Relaxed crystal structures

Bi3SbS6 (R3m), relaxed in HSE06+D3:
{"group": "R3m", "cell": {"a": 3.94, "c": 54.514}, "sites": [["Bi", "3a", 0, 0, 0], ["Bi", "3a", 0, 0, 0.1004], ["Bi", "3a", 0, 0, 0.5016], ["Sb", "3a", 0, 0, 0.6007], ["S", "3a", 0, 0, 0.1947], ["S", "3a", 0, 0, 0.2994], ["S", "3a", 0, 0, 0.4074], ["S", "3a", 0, 0, 0.6931], ["S", "3a", 0, 0, 0.801], ["S", "3a", 0, 0, 0.9091]]}

Bi3GaS6 (R3m), relaxed in HSE06+D3:
{"group": "R3m", "cell": {"a": 3.84, "c": 53.821}, "sites": [["Bi", "3a", 0, 0, 0], ["Bi", "3a", 0, 0, 0.1036], ["Bi", "3a", 0, 0, 0.507], ["Ga", "3a", 0, 0, 0.6028], ["S", "3a", 0, 0, 0.2013], ["S", "3a", 0, 0, 0.2983], ["S", "3a", 0, 0, 0.4092], ["S", "3a", 0, 0, 0.6942], ["S", "3a", 0, 0, 0.8052], ["S", "3a", 0, 0, 0.9177]]}
